Relaxed point defects in YAl2 (Fd-3m)

Each is one defect in a periodic cell, named by the atoms that it adds and removes. Nearby atoms may have rearranged, and its site needn't be the most stable one. Unless it was free, the lattice is the bulk crystal's, which may come from another functional.

One Y vacancy (Al32Y15), relaxed in r2SCAN:
47
Lattice="7.8546 -7.8546 0 7.8546 0 -7.8546 -15.7092 15.7092 15.7092" pbc="T T T"
Al 11.804 -5.88 -5.88
Al 9.829 -3.906 -5.88
Al 9.829 -5.88 -3.906
Al 7.826 -0.029 -3.883
Y 8.842 -2.945 -2.945
Y 4.909 0.987 -2.945
Y 6.877 -0.977 -0.977
Y 2.831 2.831 -0.867
Al 7.826 -3.883 -0.029
Al 3.972 -0.029 -0.029
Al 5.869 1.975 -0.011
Al 1.975 5.869 -0.011
Y 4.909 -2.945 0.987
Al 5.869 -0.011 1.975
Al 3.972 1.993 1.993
Al 1.993 3.972 1.993
Al -0.011 5.869 1.975
Y 2.831 -0.867 2.831
Y -0.867 2.831 2.831
Al -3.923 3.932 3.932
Al -1.968 5.886 3.932
Al -0.011 7.843 3.949
Al 1.993 1.993 3.972
Y 0.977 4.909 4.909
Y -2.945 8.831 4.909
Al 1.975 -0.011 5.869
Al -0.011 1.975 5.869
Al -1.968 3.932 5.886
Al -3.923 5.886 5.886
Y -4.914 10.796 6.877
Y -0.867 6.987 6.987
Al -0.011 3.949 7.843
Al -3.906 7.843 7.843
Al -2.008 9.847 7.826
Al -5.862 13.701 7.826
Y -2.945 4.909 8.831
Y -6.873 8.836 8.836
Al -2.008 7.826 9.847
Al -7.884 13.701 9.847
Y -4.914 6.877 10.796
Y -8.832 10.796 10.796
Al -11.773 11.791 11.791
Al -9.827 13.736 11.791
Al -5.862 7.826 13.701
Al -7.884 9.847 13.701
Al -9.827 11.791 13.736
Al -11.773 13.736 13.736

One Al vacancy (Al31Y16), relaxed in r2SCAN:
47
Lattice="7.8546 -7.8546 0 7.8546 0 -7.8546 -15.7092 15.7092 15.7092" pbc="T T T"
Al 11.783 -5.89 -5.89
Al 9.82 -3.926 -5.89
Al 9.82 -5.89 -3.926
Al 5.884 -1.971 -3.904
Y 8.834 -2.953 -2.953
Y 4.901 0.979 -2.953
Al 5.884 -3.904 -1.971
Al 3.951 -1.971 -1.971
Y 6.893 -0.962 -0.962
Y 2.953 2.953 -0.979
Al 3.927 0 0
Al 0 3.927 0
Y 4.901 -2.953 0.979
Y 0.962 0.962 0.962
Al 3.904 1.971 1.971
Al 1.971 3.904 1.971
Al 0.002 5.896 1.961
Al -1.959 7.857 1.961
Y 2.953 -0.979 2.953
Y -0.979 2.953 2.953
Al 0 0 3.927
Al 1.971 1.971 3.904
Al -3.927 3.927 3.927
Al -1.965 5.89 3.926
Y 0.949 4.915 4.915
Y -2.94 8.804 4.915
Al 0.002 1.961 5.896
Al -1.965 3.926 5.89
Al -3.929 5.89 5.89
Al -5.894 7.857 5.896
Y -0.982 6.873 6.873
Y -4.915 10.794 6.905
Al -1.959 1.961 7.857
Al -5.894 5.896 7.857
Al -3.927 7.855 7.855
Al -1.961 9.814 7.853
Al -7.855 11.782 7.855
Al -5.896 13.748 7.853
Y -2.94 4.915 8.804
Y -6.873 8.837 8.837
Al -1.961 7.853 9.814
Al -7.857 13.748 9.814
Y -4.915 6.905 10.794
Y -8.804 10.794 10.794
Al -7.855 7.855 11.782
Al -5.896 7.853 13.748
Al -7.857 9.814 13.748
